Relaxed structures: Im-3m Li(100) on P6/mmm YbSi2(11-20)

10 cells of Li(100) on 4 of YbSi2(11-20), with [001] along [1-100]; the film is strained by −0.4% and −3.5% in the plane and +3.7% along its normal. The learned potential PET-MAD placed the film on the substrate, for up to three pairs of terminations. DFT then relaxed up to 6 Å on each side of the interface, with the rest of the substrate held and the rest of the film rigid, and the same atoms of each slab alone.

The interface (Li70Si48Yb24), relaxed in r2SCAN+rVV10:
142
Lattice="0 6.9214 0 -16.764 0 0 0 0 36" pbc="T T F"
Si -14.669 1.189 6.569
Si -10.478 1.189 6.569
Si -6.287 1.189 6.569
Si -2.096 1.189 6.569
Yb -12.573 3.473 6.568
Yb -8.382 3.473 6.568
Yb -4.191 3.473 6.568
Yb 0 3.473 6.568
Si -14.671 5.762 6.564
Si -10.479 5.762 6.564
Si -6.288 5.762 6.564
Si -2.098 5.762 6.564
Yb -12.574 0.011 8.598
Yb -8.383 0.011 8.598
Yb -4.191 0.011 8.598
Yb -0.001 0.011 8.598
Si -14.672 2.3 8.616
Si -10.481 2.3 8.616
Si -6.29 2.3 8.616
Si -2.099 2.3 8.616
Si -14.671 4.644 8.612
Si -10.48 4.644 8.612
Si -6.289 4.644 8.612
Si -2.098 4.644 8.612
Si -14.668 1.166 10.654
Si -10.477 1.166 10.654
Si -6.286 1.166 10.654
Si -2.095 1.166 10.654
Yb -12.573 3.467 10.672
Yb -8.382 3.467 10.672
Yb -4.191 3.467 10.672
Yb 0 3.467 10.672
Si -14.661 5.763 10.655
Si -10.47 5.763 10.655
Si -6.279 5.763 10.655
Si -2.088 5.763 10.655
Yb -12.573 0.003 12.633
Yb -8.379 0.003 12.633
Yb -4.189 0.006 12.648
Yb 0.001 0.006 12.649
Si -14.665 2.319 12.623
Si -10.466 2.313 12.62
Si -6.272 2.318 12.623
Si -2.088 2.332 12.618
Si -14.687 4.622 12.636
Si -10.49 4.612 12.62
Si -6.288 4.621 12.636
Si -2.103 4.641 12.663
Si -14.661 1.173 14.617
Si -10.483 1.16 14.606
Si -6.301 1.174 14.617
Si -2.098 1.187 14.612
Yb -12.572 3.462 14.575
Yb -8.381 3.463 14.576
Yb -4.191 3.484 14.605
Yb 0.001 3.484 14.605
Si -14.646 5.751 14.648
Si -10.468 5.754 14.611
Si -6.297 5.752 14.647
Si -2.092 5.752 14.707
Yb -16.75 0.058 16.411
Yb -4.204 0.058 16.415
Yb -12.557 6.919 16.476
Yb -8.395 6.92 16.477
Si -10.474 2.265 16.633
Si -2.096 2.326 16.634
Si -10.477 4.647 16.636
Si -14.651 2.267 16.666
Si -6.302 2.27 16.665
Si -14.692 4.672 16.716
Si -6.263 4.674 16.714
Si -2.091 4.753 16.883
Li -16.756 3.29 17.843
Li -4.197 3.291 17.845
Li -12.575 3.423 17.766
Li -8.376 3.437 17.77
Li -2.086 1.284 18.942
Li -10.476 1.541 19.044
Li -14.664 1.324 19.092
Li -6.299 1.347 19.095
Li -10.49 5.192 19.092
Li -14.414 5.283 19.204
Li -6.499 5.306 19.204
Li -3.47 5.572 19.318
Li -0.655 5.585 19.333
Li -12.286 6.827 20.623
Li -8.668 6.818 20.612
Li -15.786 3.271 20.83
Li -12.363 3.264 20.766
Li -8.595 3.274 20.762
Li -5.173 3.29 20.839
Li -2.099 3.309 20.77
Li -3.824 0.885 21.592
Li -0.407 0.899 21.63
Li -13.998 1.446 22.345
Li -6.972 1.45 22.342
Li -10.481 5.045 22.304
Li -13.999 5.117 22.306
Li -6.966 5.121 22.313
Li -10.476 1.51 22.352
Li -3.708 5.077 22.381
Li -0.48 5.069 22.381
Li -15.511 3.257 24.12
Li -12.158 3.257 24.12
Li -8.805 3.257 24.12
Li -5.452 3.257 24.12
Li -2.099 3.257 24.12
Li -15.511 6.718 24.12
Li -12.158 6.718 24.12
Li -8.805 6.718 24.12
Li -5.452 6.718 24.12
Li -2.099 6.718 24.12
Li -13.834 1.531 25.866
Li -10.482 1.531 25.866
Li -7.129 1.531 25.866
Li -3.776 1.531 25.866
Li -0.423 1.531 25.866
Li -13.834 4.992 25.866
Li -10.482 4.992 25.866
Li -7.129 4.992 25.866
Li -3.776 4.992 25.866
Li -0.423 4.992 25.866
Li -15.51 3.268 27.624
Li -12.157 3.268 27.624
Li -8.805 3.268 27.624
Li -5.452 3.268 27.624
Li -2.099 3.268 27.624
Li -15.51 6.729 27.624
Li -12.157 6.729 27.624
Li -8.805 6.729 27.624
Li -5.452 6.729 27.624
Li -2.099 6.729 27.624
Li -13.834 1.54 29.532
Li -10.481 1.54 29.532
Li -7.128 1.54 29.532
Li -3.776 1.54 29.532
Li -0.423 1.54 29.532
Li -13.834 5.001 29.532
Li -10.481 5.001 29.532
Li -7.128 5.001 29.532
Li -3.776 5.001 29.532
Li -0.423 5.001 29.532

The strained slab of Im-3m Li(100) alone (Li70), relaxed in r2SCAN+rVV10:
70
Lattice="0 6.9214 0 -16.764 0 0 0 0 24" pbc="T T F"
Li -13.839 1.514 6.398
Li -10.486 1.514 6.398
Li -7.133 1.514 6.398
Li -3.781 1.514 6.398
Li -0.428 1.514 6.398
Li -13.839 4.974 6.398
Li -10.486 4.974 6.398
Li -7.133 4.974 6.398
Li -3.781 4.974 6.398
Li -0.428 4.974 6.398
Li -15.515 3.243 8.355
Li -12.163 3.243 8.355
Li -8.81 3.243 8.355
Li -5.457 3.243 8.355
Li -2.104 3.243 8.355
Li -15.515 6.703 8.355
Li -12.163 6.703 8.355
Li -8.81 6.703 8.355
Li -5.457 6.703 8.355
Li -2.104 6.703 8.355
Li -13.839 1.511 10.211
Li -10.486 1.511 10.211
Li -7.133 1.511 10.211
Li -3.781 1.511 10.211
Li -0.428 1.511 10.211
Li -13.839 4.971 10.211
Li -10.486 4.971 10.211
Li -7.133 4.971 10.211
Li -3.781 4.971 10.211
Li -0.428 4.971 10.211
Li -15.515 3.239 12
Li -12.162 3.239 12
Li -8.81 3.239 12
Li -5.457 3.239 12
Li -2.104 3.239 12
Li -15.515 6.7 12
Li -12.162 6.7 12
Li -8.81 6.7 12
Li -5.457 6.7 12
Li -2.104 6.7 12
Li -13.839 1.513 13.746
Li -10.486 1.513 13.746
Li -7.133 1.513 13.746
Li -3.781 1.513 13.746
Li -0.428 1.513 13.746
Li -13.839 4.973 13.746
Li -10.486 4.973 13.746
Li -7.133 4.973 13.746
Li -3.781 4.973 13.746
Li -0.428 4.973 13.746
Li -15.515 3.25 15.504
Li -12.162 3.25 15.504
Li -8.809 3.25 15.504
Li -5.456 3.25 15.504
Li -2.104 3.25 15.504
Li -15.515 6.71 15.504
Li -12.162 6.71 15.504
Li -8.809 6.71 15.504
Li -5.456 6.71 15.504
Li -2.104 6.71 15.504
Li -13.839 1.522 17.412
Li -10.486 1.522 17.412
Li -7.133 1.522 17.412
Li -3.78 1.522 17.412
Li -0.427 1.522 17.412
Li -13.839 4.983 17.412
Li -10.486 4.983 17.412
Li -7.133 4.983 17.412
Li -3.78 4.983 17.412
Li -0.427 4.983 17.412
